Relaxed crystal structures

BaBeS2 (P21/c), relaxed in r2SCAN+rVV10:
{"group": "P2_1/c", "cell": {"a": 6.48, "b": 9.372, "c": 6.47, "beta": 113.25}, "sites": [["Ba", "4e", 0.3257, 0.6042, 0.1494], ["Be", "4e", 0.0926, 0.1351, 0.0771], ["S", "4e", 0.2481, 0.5717, 0.5949], ["S", "4e", 0.1892, 0.1942, 0.4196]]}

BaBeS2 (C2/c), relaxed in r2SCAN+rVV10:
{"group": "C2/c", "cell": {"a": 6.685, "b": 11.142, "c": 5.146, "beta": 111.83}, "sites": [["Ba", "4e", 0, 0.1422, 0.25], ["Be", "4e", 0, 0.5042, 0.25], ["S", "8f", 0.1941, 0.3947, 0.1062]]}

BaBeSe2 (C2/c), relaxed in r2SCAN+rVV10:
{"group": "C2/c", "cell": {"a": 6.994, "b": 11.567, "c": 5.387, "beta": 112.11}, "sites": [["Ba", "4e", 0, 0.139, 0.25], ["Be", "4e", 0, 0.5049, 0.25], ["Se", "8f", 0.1978, 0.3907, 0.1105]]}

CsBe2AlS4 (Ima2), relaxed in r2SCAN+rVV10:
{"group": "Ima2", "cell": {"a": 14.794, "b": 5.135, "c": 10.491}, "sites": [["Cs", "4b", 0.25, 0.7186, 0.114], ["Al", "4a", 0, 0, -0.0001], ["Be", "4a", 0, 0, 0.2679], ["Be", "4a", 0, 0, 0.7365], ["S", "8c", 0.0826, 0.2291, 0.1403], ["S", "8c", 0.0835, 0.7693, 0.8619]]}

BaBe2S3 (Cmcm), relaxed in r2SCAN+rVV10:
{"group": "Cmcm", "cell": {"a": 8.622, "b": 10.923, "c": 5.032}, "sites": [["Ba", "4c", 0.5, 0.1803, 0.25], ["Be", "8e", 0.3465, 0.5, 0], ["S", "4c", 0.5, 0.6064, 0.25], ["S", "8g", 0.2221, 0.3882, 0.25]]}

SrBe2S3 (Cmcm), relaxed in r2SCAN+rVV10:
{"group": "Cmcm", "cell": {"a": 8.459, "b": 10.812, "c": 4.866}, "sites": [["Sr", "4c", 0.5, 0.1888, 0.25], ["Be", "8e", 0.3419, 0.5, 0], ["S", "4c", 0.5, 0.6075, 0.25], ["S", "8g", 0.218, 0.3817, 0.25]]}

BaBe2Se3 (Cmcm), relaxed in r2SCAN+rVV10:
{"group": "Cmcm", "cell": {"a": 9.053, "b": 11.419, "c": 5.243}, "sites": [["Ba", "4c", 0.5, 0.1787, 0.25], ["Be", "8e", 0.3462, 0.5, 0], ["Se", "4c", 0.5, 0.6107, 0.25], ["Se", "8g", 0.2202, 0.3832, 0.25]]}

BaBe3Se4 (C2/m), relaxed in r2SCAN+rVV10:
{"group": "C2/m", "cell": {"a": 23.131, "b": 5.251, "c": 7.394, "beta": 128.19}, "sites": [["Ba", "4i", 0.8119, 0, 0.3316], ["Be", "4g", 0, 0.2458, 0], ["Be", "8j", 0.1168, 0.2531, 0.0098], ["Se", "4i", 0.2078, 0, 0.2554], ["Se", "4i", 0.0126, 0, 0.7771], ["Se", "4i", 0.635, 0, 0.8121], ["Se", "4i", 0.5972, 0, 0.2273]]}

CsBe2BS4 (Ima2), relaxed in r2SCAN+rVV10:
{"group": "Ima2", "cell": {"a": 14.87, "b": 4.966, "c": 9.63}, "sites": [["Cs", "4b", 0.25, 0.6997, 0.12], ["B", "4a", 0, 0, -0.0049], ["Be", "4a", 0, 0, 0.2707], ["Be", "4a", 0, 0, 0.7215], ["S", "8c", 0.0769, 0.2097, 0.1179], ["S", "8c", 0.0769, 0.7892, 0.8731]]}

RaSe (Fm-3m), relaxed in r2SCAN+rVV10:
{"group": "Fm-3m", "cell": {"a": 6.805}, "sites": [["Ra", "4a", 0, 0, 0], ["Se", "4b", 0.5, 0.5, 0.5]]}

RaBeSe2 (C2/c), relaxed in r2SCAN+rVV10:
{"group": "C2/c", "cell": {"a": 7.06, "b": 11.837, "c": 5.491, "beta": 112.23}, "sites": [["Ra", "4e", 0, 0.1401, 0.25], ["Be", "4e", 0, 0.5037, 0.25], ["Se", "8f", 0.193, 0.393, 0.1053]]}

RaBeSe2 (P21/c), relaxed in r2SCAN+rVV10:
{"group": "P2_1/c", "cell": {"a": 6.857, "b": 10.048, "c": 6.832, "beta": 113.58}, "sites": [["Ra", "4e", 0.3237, 0.6075, 0.1443], ["Be", "4e", 0.0923, 0.135, 0.0772], ["Se", "4e", 0.2494, 0.5697, 0.5958], ["Se", "4e", 0.1911, 0.1942, 0.4229]]}

RaBeSe2 (C2/m), relaxed in r2SCAN+rVV10:
{"group": "C2/m", "cell": {"a": 13.088, "b": 5.295, "c": 7.052, "beta": 120.04}, "sites": [["Ra", "4i", 0.3195, 0, 0.3453], ["Be", "4g", 0, 0.2421, 0], ["Se", "4i", 0.0314, 0, 0.2857], ["Se", "4i", 0.657, 0, 0.1081]]}
